Orthorhombic Ba3SrRh2H10 from first principles

This crystal was derived from Sr2IrH5 (I4mm; itself a constructed crystal) by replacing Ir by Rh, then replacing 75% of the Sr by Ba in an ordered pattern.

Method
We optimised the atoms and lattice with plane-wave HSE06 in VASP, keeping the symmetry. We then ran mTASK (VASP) on the result. For comparison we relaxed it with r2SCAN (VASP) and the machine-learned potential PET-OMat-S.

Computing times, on virtual CPUs of a shared Intel Xeon server
Method | k-points | One run
HSE06 (VASP) | 3×3×2 | 5.4 min on 16 CPUs
r2SCAN (VASP) | 5×5×3 | 7 min on 1 CPU
mTASK (VASP) | 5×5×3 | 28 min on 1 CPU
PET-OMat-S | n/a | under 1 s on 1 CPU
One run is the wall time to compute the 16-atom cell from scratch, at fixed geometry with those k-points, plus any analysis of its bands, orbitals and charges, which differs between methods. Semilocal runs correct the energies, forces and stresses of HSE06 (VASP) for a coarse k-mesh, and a single run's time leaves them out.

mTASK is a more strongly nonlocal form of the meta-GGA TASK, made for the gaps of low-dimensional materials. The HSE06 k-mesh is coarse, which can put its gap about 0.05 eV off.

Properties
Property | HSE06 | r2SCAN | PET-OMat-S | mTASK
Band gap (eV) | 0.85 | 0.56 | n/a | 1.41
Formation energy (eV/atom) | −0.658 | −0.641 | −0.537 | n/a
Volume per atom (Å³) | 15.55 | 15.58 | 15.91 | n/a
Bulk modulus (GPa) | n/a | n/a | 35 | n/a

In HSE06 the gap is indirect; the conduction edge is mainly Rh d.

Stability
At 0 K, PET-OMat-S finds no imaginary vibration in a supercell of 64 atoms. Its HSE06 energy of mixing from Sr2RhH5 and Ba2RhH5 in the I4mm structure is +7 meV/atom.

Structure
data_Ba3SrRh2H10
_symmetry_space_group_name_H-M 'Pmm2'
_symmetry_Int_Tables_number 25
_cell_length_a 5.503
_cell_length_b 5.613
_cell_length_c 8.056
_cell_angle_alpha 90
_cell_angle_beta 90
_cell_angle_gamma 90
loop_
_atom_site_label
_atom_site_fract_x
_atom_site_fract_y
_atom_site_fract_z
H1 0 0 0.987
H2 0.5 0.5 0.4768
H3 0.2174 0.2092 0.7503
H4 0.2888 0.2846 0.2369
Sr1 0.5 0 0.9977
Ba1 0 0.5 0.4976
Ba2 0 0.5 0.9959
Ba3 0.5 0 0.4951
Rh1 0 0 0.7633
Rh2 0.5 0.5 0.2492